Relaxed structures: P21/m Bi2In4S9(001) on Pnma Bi2S3(100)

1 cell of Bi2In4S9(001) on 1 of Bi2S3(100), with [010] along [010]; the film is strained by +1.6% and −0.2% in the plane and −0.5% along its normal. The learned potential PET-MAD placed the film on the substrate, for up to three pairs of terminations. DFT then relaxed up to 6 Å on each side of the interface, with the rest of the substrate held and the rest of the film rigid, and the same atoms of each slab alone.

The interface (24 Bi, 16 In and 60 S atoms), relaxed in r2SCAN+rVV10:
100
Lattice="3.9862 0 0 0 11.1017 0 0 0 69.12" pbc="T T F"
S 0.989 2.112 7.261
Bi 2.981 0.486 8.019
S 2.98 5.05 8.219
S 0.99 9.658 9.239
Bi 0.987 3.841 9.433
Bi 2.984 7.551 10.007
S 2.982 1.465 10.363
S 0.989 6.193 11.188
Bi 0.99 10.809 11.594
S 2.984 9.006 12.238
S 0.997 3.408 13.052
Bi 2.99 5.189 13.666
S 2.99 0.631 14.102
S 0.997 6.979 14.934
Bi 0.997 1.936 15.325
Bi 2.99 9.166 15.656
S 2.99 4.123 16.048
S 0.997 10.471 16.879
Bi 0.997 5.913 17.316
S 2.99 7.694 17.929
S 0.997 2.143 18.742
Bi 2.99 0.362 19.355
S 2.99 4.92 19.792
S 0.997 9.674 20.624
Bi 0.997 3.615 21.015
Bi 2.99 7.487 21.346
S 2.99 1.428 21.737
S 0.997 6.182 22.569
Bi 0.997 10.739 23.006
S 2.99 8.958 23.619
S 1.025 3.499 24.439
Bi 3.034 5.388 25.108
S 3.016 0.623 25.477
S 1.022 7.085 26.256
Bi 1.022 2.073 26.622
Bi 3.018 9.385 27.075
S 3.018 4.085 27.436
S 1.022 10.554 28.404
Bi 1.025 5.885 28.741
S 3.016 7.611 29.323
Bi 3.015 11.011 31.291
S 1.011 1.739 31.516
S 1.035 5.338 31.515
In 3.028 6.855 31.91
S 1.006 8.902 31.991
S 3.002 11.084 33.856
In 1.012 2.021 34.099
S 3.006 3.641 34.17
S 3.002 7.226 34.399
Bi 1.008 9.078 34.594
In 3.002 4.94 36.259
S 1.012 0.895 36.378
S 1.009 6.194 37.048
S 3.002 9.407 37.907
In 3.005 0.926 37.965
S 3.003 3.464 38.377
In 1.01 4.916 39.393
Bi 1.009 9.099 39.697
S 1.009 0.613 39.876
S 3.004 6.457 40.198
S 1.01 3.789 41.675
S 3.004 9.634 41.994
Bi 3.004 1.152 42.182
In 3.004 5.331 42.477
S 1.011 6.781 43.5
In 1.012 9.317 43.906
S 1.011 0.836 43.969
S 3.005 4.05 44.82
S 3.005 9.357 45.495
In 1.012 5.294 45.62
Bi 3.003 1.2 47.355
S 1.008 3.028 47.686
S 1.01 6.585 47.692
In 3.004 8.21 47.73
S 1.014 10.246 48.051
S 3.002 1.224 49.941
In 1.006 3.249 50.251
S 3.001 4.877 50.289
S 3.004 8.433 50.294
Bi 1.012 10.259 50.633
In 3.002 6.153 52.371
S 1.012 2.108 52.49
S 1.009 7.407 53.16
S 3.002 10.62 54.019
In 3.005 2.139 54.078
S 3.003 4.678 54.49
In 1.01 6.13 55.506
Bi 1.009 10.312 55.81
S 1.009 1.826 55.989
S 3.004 7.67 56.311
S 1.145 5.036 57.94
S 2.961 10.862 58.024
Bi 2.831 2.295 58.287
In 3.162 6.569 58.607
S 0.992 8.335 59.069
S 0.836 1.945 60.112
In 0.298 10.557 60.246
S 3.486 6.125 61.416
In 1.552 7.627 61.397
S 2.274 9.998 61.881

The strained slab of P21/m Bi2In4S9(001) alone (8 Bi, 16 In and 36 S atoms), relaxed in r2SCAN+rVV10:
60
Lattice="3.9862 0 0 0 11.1017 0 0 0 44.8" pbc="T T F"
S 1.599 5.374 6.918
Bi 3.055 10.978 7.343
S 0.951 1.719 7.574
In 3.591 6.421 7.812
S 0.855 8.834 7.802
S 2.941 10.963 9.86
In 1.045 2.008 10.095
S 3.039 3.61 10.137
S 2.992 7.056 10.21
Bi 0.967 8.913 10.408
In 3.001 4.933 12.211
S 1.011 0.889 12.331
S 1.009 6.187 13.001
In 3.004 0.919 13.918
S 3.002 9.4 13.86
S 3.002 3.458 14.33
In 1.009 4.91 15.346
Bi 1.008 9.093 15.65
S 1.009 0.606 15.829
S 3.003 6.45 16.151
S 1.01 3.782 17.628
S 3.003 9.627 17.947
Bi 3.003 1.145 18.135
In 3.003 5.324 18.43
S 1.011 6.774 19.453
S 1.011 0.83 19.922
In 1.011 9.31 19.858
S 3.004 4.044 20.773
S 3.004 9.35 21.448
In 1.011 5.287 21.573
Bi 3.002 1.194 23.307
S 1.007 3.021 23.639
S 1.009 6.579 23.645
In 3.004 8.204 23.683
S 1.013 10.24 24.004
S 3.001 1.217 25.894
In 1.006 3.242 26.204
S 3 4.87 26.242
S 3.003 8.427 26.246
Bi 1.012 10.252 26.586
In 3.001 6.146 28.324
S 1.011 2.102 28.443
S 1.009 7.4 29.113
In 3.004 2.132 30.031
S 3.002 10.613 29.972
S 3.002 4.671 30.443
In 1.009 6.123 31.458
Bi 1.008 10.306 31.763
S 1.009 1.819 31.942
S 3.003 7.663 32.264
S 1.144 5.029 33.892
S 2.96 10.855 33.977
Bi 2.831 2.288 34.24
In 3.162 6.562 34.56
S 0.991 8.328 35.022
S 0.835 1.938 36.065
In 0.298 10.55 36.199
In 1.551 7.62 37.349
S 3.485 6.119 37.369
S 2.273 9.991 37.834

The interface (24 Bi, 16 In and 60 S atoms), relaxed in r2SCAN+rVV10:
100
Lattice="3.9862 0 0 0 11.1017 0 0 0 69.12" pbc="T T F"
S 0.989 2.112 7.141
Bi 2.981 0.486 7.899
S 2.98 5.05 8.099
S 0.99 9.658 9.12
Bi 0.987 3.841 9.313
Bi 2.984 7.551 9.887
S 2.982 1.465 10.244
S 0.989 6.193 11.069
Bi 0.99 10.809 11.474
S 2.984 9.006 12.119
S 0.997 3.408 12.933
Bi 2.99 5.189 13.546
S 2.99 0.631 13.983
S 0.997 6.979 14.814
Bi 0.997 1.936 15.206
Bi 2.99 9.166 15.537
S 2.99 4.123 15.928
S 0.997 10.471 16.76
Bi 0.997 5.913 17.197
S 2.99 7.694 17.81
S 0.997 2.143 18.623
Bi 2.99 0.362 19.236
S 2.99 4.92 19.672
S 0.997 9.674 20.504
Bi 0.997 3.615 20.895
Bi 2.99 7.487 21.227
S 2.99 1.428 21.618
S 0.997 6.182 22.449
Bi 0.997 10.739 22.886
S 2.99 8.958 23.499
S 1.028 3.505 24.331
Bi 3.039 5.412 24.973
S 3.019 0.629 25.392
S 1.027 7.103 26.121
Bi 1.025 2.095 26.523
Bi 3.021 9.538 27.1
S 3.022 4.116 27.322
S 1.027 10.649 28.396
Bi 1.027 5.938 28.53
S 3.021 7.592 29.347
S 1.026 5.045 31.282
S 3.02 0.619 31.605
In 3.019 6.779 31.864
S 1.026 8.372 32.511
Bi 3.019 3.05 32.558
In 1.027 10.957 33.223
S 1.026 2.354 34.193
S 3.019 5.892 34.331
S 3.02 10.232 34.741
In 1.026 7.345 34.872
Bi 3.019 2.793 36.838
S 1.025 4.621 37.17
S 1.026 8.178 37.176
In 3.021 9.803 37.214
S 1.03 0.738 37.535
S 3.018 2.817 39.425
In 1.023 4.842 39.735
S 3.017 6.47 39.773
S 3.02 10.026 39.777
Bi 1.029 0.75 40.116
In 3.018 7.746 41.855
S 1.028 3.701 41.974
S 1.026 9 42.644
S 3.019 1.111 43.503
In 3.021 3.732 43.562
S 3.02 6.27 43.974
In 1.026 7.722 44.989
Bi 1.025 0.804 45.294
S 1.026 3.418 45.472
S 3.02 9.263 45.794
S 1.027 6.595 47.271
S 3.02 1.338 47.59
Bi 3.021 3.958 47.778
In 3.02 8.137 48.073
S 1.028 9.587 49.096
In 1.028 1.021 49.502
S 1.028 3.642 49.565
S 3.021 6.856 50.416
S 3.022 1.061 51.091
In 1.028 8.1 51.216
Bi 3.019 4.006 52.951
S 1.025 5.834 53.282
S 1.026 9.391 53.288
In 3.021 11.016 53.326
S 1.03 1.951 53.647
S 3.018 4.03 55.538
In 1.023 6.055 55.847
S 3.02 0.137 55.89
S 3.017 7.683 55.885
Bi 1.029 1.963 56.229
In 3.018 8.413 58.229
S 1.026 5.626 58.319
S 1.027 9.915 58.631
S 3.017 2.384 58.962
In 3.018 4.926 59.857
Bi 1.019 1.732 60.607
S 3.015 7.482 60.637
In 1.026 9.263 61.104
S 1.021 4.17 61.469
S 3.024 10.64 61.989

The strained slab of P21/m Bi2In4S9(001) alone (8 Bi, 16 In and 36 S atoms), relaxed in r2SCAN+rVV10:
60
Lattice="3.9862 0 0 0 11.1017 0 0 0 44.8" pbc="T T F"
S 1.017 5.141 6.969
S 3.019 0.546 7.459
In 3.011 6.542 7.827
Bi 3.019 2.988 8.333
S 1.022 8.316 8.287
In 1.025 10.88 9.066
S 1.023 2.319 9.979
S 3.013 5.872 10.295
S 3.018 10.156 10.601
In 1.02 7.383 10.702
Bi 3.015 2.733 12.707
S 1.021 4.56 13.039
S 1.022 8.117 13.045
In 3.017 9.743 13.083
S 1.026 0.677 13.404
S 3.014 2.756 15.294
In 1.019 4.781 15.604
S 3.013 6.409 15.642
S 3.016 9.966 15.646
Bi 1.025 0.69 15.985
In 3.014 7.685 17.724
S 1.024 3.641 17.843
S 1.022 8.939 18.513
S 3.015 1.05 19.372
In 3.017 3.672 19.431
S 3.016 6.21 19.843
In 1.022 7.662 20.858
Bi 1.021 0.743 21.163
S 1.022 3.358 21.341
S 3.016 9.202 21.663
S 1.023 6.534 23.14
S 3.016 1.278 23.46
Bi 3.017 3.897 23.647
In 3.016 8.076 23.943
S 1.024 9.527 24.965
In 1.024 0.961 25.371
S 1.024 3.582 25.435
S 3.017 6.796 26.285
S 3.018 1.001 26.961
In 1.024 8.04 27.085
Bi 3.015 3.946 28.82
S 1.021 5.773 29.152
S 1.022 9.331 29.158
In 3.017 10.956 29.195
S 1.026 1.89 29.517
S 3.014 3.969 31.407
In 1.019 5.995 31.717
S 3.016 0.077 31.759
S 3.013 7.622 31.755
Bi 1.025 1.903 32.098
In 3.014 8.352 34.099
S 1.022 5.565 34.189
S 1.023 9.855 34.5
S 3.013 2.323 34.831
In 3.014 4.865 35.726
Bi 1.015 1.672 36.476
S 3.011 7.421 36.506
In 1.022 9.203 36.973
S 1.017 4.11 37.338
S 3.02 10.579 37.858

The interface (24 Bi, 16 In and 60 S atoms), relaxed in r2SCAN+rVV10:
100
Lattice="3.9862 0 0 0 11.1017 0 0 0 72" pbc="T T F"
S 0.989 2.112 6.63
Bi 2.981 0.486 7.388
S 2.98 5.05 7.588
S 0.99 9.658 8.608
Bi 0.987 3.841 8.802
Bi 2.984 7.551 9.376
S 2.982 1.465 9.732
S 0.989 6.193 10.557
Bi 0.99 10.809 10.963
S 2.984 9.006 11.607
S 0.997 3.408 12.421
Bi 2.99 5.189 13.035
S 2.99 0.631 13.471
S 0.997 6.979 14.303
Bi 0.997 1.936 14.694
Bi 2.99 9.166 15.026
S 2.99 4.123 15.417
S 0.997 10.471 16.248
Bi 0.997 5.913 16.685
S 2.99 7.694 17.298
S 0.997 2.143 18.111
Bi 2.99 0.362 18.724
S 2.99 4.92 19.161
S 0.997 9.674 19.993
Bi 0.997 3.615 20.384
Bi 2.99 7.487 20.715
S 2.99 1.428 21.107
S 0.997 6.182 21.938
Bi 0.997 10.739 22.375
S 2.99 8.958 22.988
S 1.082 3.481 23.775
Bi 3.09 5.311 24.425
S 3.076 0.61 24.872
S 1.081 7.027 25.696
Bi 1.081 2.016 25.96
Bi 3.084 9.203 26.643
S 3.079 4.15 26.754
S 1.09 10.521 27.822
Bi 1.082 5.928 28.075
S 3.076 7.616 28.808
Bi 3.105 1.439 29.345
S 1.111 3.129 29.749
S 3.109 0.718 31.699
In 1.126 2.442 32.527
S 3.122 4.144 32.547
S 1.134 1.246 34.679
In 3.13 5.177 34.753
S 1.136 6.524 35.347
In 3.128 1.214 36.294
S 3.131 9.747 36.291
S 3.131 3.749 36.805
In 1.138 5.292 37.752
Bi 1.137 9.475 38.057
S 1.138 0.988 38.235
S 3.132 6.832 38.558
S 1.139 4.165 40.034
S 3.132 10.01 40.354
Bi 3.132 1.528 40.541
In 3.132 5.707 40.837
S 1.14 7.157 41.859
S 1.14 1.212 42.329
In 1.14 9.693 42.265
S 3.133 4.426 43.179
S 3.134 9.733 43.855
In 1.14 5.67 43.979
Bi 3.131 1.576 45.714
S 1.137 3.404 46.046
S 1.138 6.961 46.052
In 3.133 8.586 46.09
S 1.142 10.622 46.411
S 3.13 1.6 48.301
In 1.135 3.625 48.611
S 3.129 5.253 48.649
S 3.132 8.809 48.653
Bi 1.141 10.635 48.992
In 3.13 6.528 50.731
S 1.14 2.484 50.85
S 1.138 7.783 51.52
In 3.133 2.515 52.437
S 3.131 10.995 52.379
S 3.132 5.053 52.85
In 1.138 6.505 53.865
Bi 1.137 10.688 54.17
S 1.138 2.201 54.348
S 3.132 8.046 54.67
S 1.139 5.378 56.147
S 3.132 0.121 56.466
Bi 3.132 2.741 56.654
In 3.132 6.92 56.949
S 1.14 8.37 57.972
S 1.138 2.417 58.412
In 1.141 10.936 58.432
S 3.134 5.583 59.331
In 1.14 6.893 59.99
S 3.134 10.907 60.032
S 1.13 7.983 62.153
In 3.123 9.677 62.194
S 1.138 0.257 63.054
S 3.131 8.952 65.007
Bi 1.137 10.578 65.403

The strained slab of P21/m Bi2In4S9(001) alone (8 Bi, 16 In and 36 S atoms), relaxed in r2SCAN+rVV10:
60
Lattice="3.9862 0 0 0 11.1017 0 0 0 50.4" pbc="T T F"
Bi 3.156 1.534 7.15
S 1.163 3.177 7.505
S 3.156 0.773 9.49
In 1.165 2.457 10.375
S 3.159 4.142 10.398
S 1.167 1.241 12.519
In 3.162 5.167 12.609
S 1.169 6.514 13.201
In 3.161 1.208 14.139
S 3.163 9.741 14.141
S 3.163 3.739 14.659
In 1.171 5.285 15.603
Bi 1.17 9.468 15.907
S 1.17 0.981 16.086
S 3.165 6.825 16.408
S 1.171 4.158 17.885
S 3.165 10.003 18.204
Bi 3.165 1.521 18.392
In 3.165 5.7 18.687
S 1.173 7.15 19.71
In 1.173 9.686 20.115
S 1.173 1.205 20.179
S 3.166 4.419 21.029
S 3.166 9.726 21.705
In 1.173 5.663 21.83
Bi 3.164 1.569 23.564
S 1.169 3.397 23.896
S 1.171 6.954 23.902
In 3.166 8.579 23.94
S 1.175 10.615 24.261
S 3.163 1.593 26.151
In 1.168 3.618 26.461
S 3.162 5.246 26.499
S 3.165 8.802 26.503
Bi 1.173 10.628 26.842
In 3.163 6.521 28.581
S 1.173 2.477 28.7
S 1.17 7.776 29.37
S 3.163 10.989 30.229
In 3.166 2.508 30.288
S 3.164 5.046 30.7
In 1.171 6.498 31.715
Bi 1.17 10.681 32.02
S 1.17 2.194 32.199
S 3.165 8.039 32.521
S 1.171 5.371 33.997
S 3.165 0.114 34.317
Bi 3.165 2.734 34.505
In 3.165 6.913 34.8
S 1.173 8.363 35.822
S 1.171 2.41 36.262
In 1.174 10.929 36.283
S 3.166 5.576 37.182
In 1.173 6.886 37.841
S 3.166 10.9 37.883
S 1.163 7.976 40.004
In 3.156 9.67 40.045
S 1.171 0.25 40.904
S 3.164 8.945 42.857
Bi 1.169 10.57 43.254
